Relaxed structures from a DFT study of the etch step (*Ge)SiF3 → *GeF + SiF2(g) (SiF2 leaving; once the site has reacted with 2 F2; Ge in place of two of the site's Si neighbours) on Si(100)-(2×1), with one F on each dimer atom

They can include metastable forms and reference structures, such as a clean host or a free molecule. Learned potentials proposed many of the starting structures, and made any amorphous part.

A slab (F10Ge2H16Si53), relaxed in r2SCAN+rVV10 with the first 32 atoms held:
81
Lattice="10.8715 0 0 0 10.8715 0 0 0 25" pbc="T T F"
H 0.806 0.806 6.004
H 6.24 0.804 6
H 1.912 1.912 6.004
H 7.35 1.914 6
H 3.523 3.523 6.004
H 8.957 3.522 6
H 4.63 4.63 6.004
H 10.068 4.632 6
H 0.804 6.24 6
H 6.241 6.241 6.004
H 1.914 7.35 6
H 7.348 7.348 6.004
H 3.522 8.957 6
H 8.959 8.959 6.004
H 4.632 10.068 6
H 10.066 10.066 6.004
Si 0 0 6.927
Si 5.436 0 6.927
Si 2.718 2.718 6.927
Si 8.154 2.718 6.927
Si 0 5.436 6.927
Si 5.436 5.436 6.927
Si 2.718 8.154 6.927
Si 8.154 8.154 6.927
Si 4.077 1.359 8.286
Si 9.513 1.359 8.286
Si 1.359 4.077 8.286
Si 6.795 4.077 8.286
Si 4.077 6.795 8.286
Si 9.513 6.795 8.286
Si 1.359 9.513 8.286
Si 6.795 9.513 8.286
Si 8.131 0.022 9.649
Si 0.003 2.721 9.645
Si 8.177 5.412 9.603
Si 2.701 5.452 9.643
Si 0.015 8.137 9.641
Si 5.414 8.171 9.637
Si 2.726 0.003 9.674
Si 5.45 2.694 9.651
Si 4.092 4.095 10.944
Si 6.851 6.819 10.884
Si 9.529 9.532 10.936
Si 1.402 1.431 11.021
Si 9.472 4.038 11.003
Si 6.772 1.341 11.085
Si 1.333 6.769 11.055
Si 4.057 9.482 11.073
Si 5.542 5.425 12.181
Si 0.024 0.01 12.272
Si 8.151 8.18 12.258
Si 2.761 2.846 12.397
Si 10.756 5.433 12.368
Si 8.161 2.7 12.451
Si 2.669 8.122 12.464
Si 5.389 10.848 12.47
Si 9.516 1.231 13.729
Si 6.779 4.144 13.71
Ge 4.264 6.758 13.662
Si 9.437 6.847 13.7
Si 6.822 9.442 13.737
Si 1.293 9.546 13.743
Si 3.994 1.396 13.765
Ge 1.129 4.011 13.815
F 3.681 5.29 14.489
Si 10.363 8.615 14.922
Si 8.638 10.302 14.943
Si 2.193 0.458 14.977
Si 0.393 2.077 15.021
Si 5.479 2.697 15.03
Si 7.691 5.921 14.959
Si 6.006 7.649 15.017
F 1.327 5.185 15.121
F 6.551 1.673 15.64
F 4.788 3.394 16.27
F 8.124 5.485 16.435
F 10.737 8.228 16.427
F 2.617 0.057 16.467
F 10.869 2.443 16.523
F 5.602 8.057 16.506
F 8.334 10.63 16.477

A slab (F10Ge2H16Si53), relaxed in r2SCAN+rVV10 with the first 32 atoms held:
81
Lattice="10.8715 0 0 0 10.8715 0 0 0 25" pbc="T T F"
H 0.806 0.806 6.004
H 6.24 0.804 6
H 1.912 1.912 6.004
H 7.35 1.914 6
H 3.523 3.523 6.004
H 8.957 3.522 6
H 4.63 4.63 6.004
H 10.068 4.632 6
H 0.804 6.24 6
H 6.241 6.241 6.004
H 1.914 7.35 6
H 7.348 7.348 6.004
H 3.522 8.957 6
H 8.959 8.959 6.004
H 4.632 10.068 6
H 10.066 10.066 6.004
Si 0 0 6.927
Si 5.436 0 6.927
Si 2.718 2.718 6.927
Si 8.154 2.718 6.927
Si 0 5.436 6.927
Si 5.436 5.436 6.927
Si 2.718 8.154 6.927
Si 8.154 8.154 6.927
Si 4.077 1.359 8.286
Si 9.513 1.359 8.286
Si 1.359 4.077 8.286
Si 6.795 4.077 8.286
Si 4.077 6.795 8.286
Si 9.513 6.795 8.286
Si 1.359 9.513 8.286
Si 6.795 9.513 8.286
Si 8.132 0.023 9.649
Si 10.854 2.739 9.637
Si 2.702 5.452 9.643
Si 0.017 8.139 9.64
Si 5.432 8.15 9.645
Si 2.742 10.847 9.603
Si 5.459 2.704 9.651
Si 8.149 5.428 9.674
Si 1.335 1.302 10.883
Si 4.058 4.062 10.945
Si 9.493 9.496 10.936
Si 6.722 6.752 11.021
Si 4.116 9.551 11.005
Si 6.813 1.382 11.085
Si 9.541 4.096 11.071
Si 1.385 6.82 11.055
Si 2.727 2.61 12.181
Si 10.845 0.003 12.258
Si 8.144 8.131 12.271
Si 5.308 5.394 12.398
Si 2.719 8.267 12.371
Si 8.177 2.764 12.471
Si 0.028 5.485 12.46
Si 5.454 10.864 12.451
Si 9.588 1.336 13.737
Si 4.011 1.375 13.709
Ge 1.393 3.893 13.659
Si 9.48 6.862 13.742
Si 6.925 9.512 13.729
Si 1.306 9.59 13.7
Si 6.758 4.16 13.765
Ge 4.143 7.027 13.821
F 2.864 4.496 14.468
Si 10.411 8.664 14.922
Si 8.725 10.391 14.943
Si 2.235 0.463 14.96
Si 0.51 2.151 15.021
Si 5.453 2.679 15.03
Si 7.698 5.96 14.977
Si 6.082 7.762 15.023
F 2.983 6.844 15.141
F 6.474 1.61 15.649
F 4.748 3.376 16.263
F 2.67 0.029 16.436
F 10.796 8.287 16.427
F 0.101 2.552 16.51
F 8.101 5.535 16.466
F 5.72 8.158 16.526
F 8.396 10.696 16.476

A slab (F10Ge2H16Si53), relaxed in r2SCAN+rVV10 with the first 32 atoms held:
81
Lattice="10.8715 0 0 0 10.8715 0 0 0 25" pbc="T T F"
H 0.806 0.806 6.004
H 6.24 0.804 6
H 1.912 1.912 6.004
H 7.35 1.914 6
H 3.523 3.523 6.004
H 8.957 3.522 6
H 4.63 4.63 6.004
H 10.068 4.632 6
H 0.804 6.24 6
H 6.241 6.241 6.004
H 1.914 7.35 6
H 7.348 7.348 6.004
H 3.522 8.957 6
H 8.959 8.959 6.004
H 4.632 10.068 6
H 10.066 10.066 6.004
Si 0 0 6.927
Si 5.436 0 6.927
Si 2.718 2.718 6.927
Si 8.154 2.718 6.927
Si 0 5.436 6.927
Si 5.436 5.436 6.927
Si 2.718 8.154 6.927
Si 8.154 8.154 6.927
Si 4.077 1.359 8.286
Si 9.513 1.359 8.286
Si 1.359 4.077 8.286
Si 6.795 4.077 8.286
Si 4.077 6.795 8.286
Si 9.513 6.795 8.286
Si 1.359 9.513 8.286
Si 6.795 9.513 8.286
Si 8.132 0.023 9.649
Si 10.854 2.739 9.637
Si 2.702 5.452 9.643
Si 0.017 8.14 9.641
Si 5.432 8.15 9.646
Si 2.743 10.846 9.604
Si 5.459 2.705 9.651
Si 8.149 5.429 9.674
Si 1.336 1.302 10.884
Si 4.058 4.063 10.945
Si 9.495 9.497 10.936
Si 6.722 6.753 11.022
Si 4.114 9.55 11.007
Si 6.812 1.382 11.085
Si 9.54 4.096 11.069
Si 1.385 6.82 11.055
Si 2.727 2.611 12.181
Si 10.846 0.003 12.258
Si 8.144 8.133 12.271
Si 5.309 5.393 12.398
Si 2.719 8.264 12.375
Si 8.177 2.764 12.471
Si 0.026 5.485 12.457
Si 5.454 10.865 12.451
Si 9.59 1.337 13.737
Si 4.011 1.376 13.71
Ge 1.391 3.895 13.656
Si 9.48 6.863 13.74
Si 6.928 9.516 13.728
Si 1.307 9.59 13.702
Si 6.759 4.16 13.766
Ge 4.15 7.026 13.822
F 2.855 4.512 14.463
Si 10.41 8.664 14.922
Si 8.727 10.394 14.943
Si 2.235 0.465 14.961
Si 0.511 2.154 15.018
Si 5.452 2.681 15.031
Si 7.699 5.963 14.976
Si 6.087 7.767 15.02
F 3.01 6.849 15.159
F 6.471 1.613 15.655
F 4.742 3.382 16.258
F 2.669 0.034 16.437
F 10.794 8.287 16.427
F 0.1 2.557 16.506
F 8.103 5.537 16.465
F 5.719 8.161 16.522
F 8.396 10.699 16.476
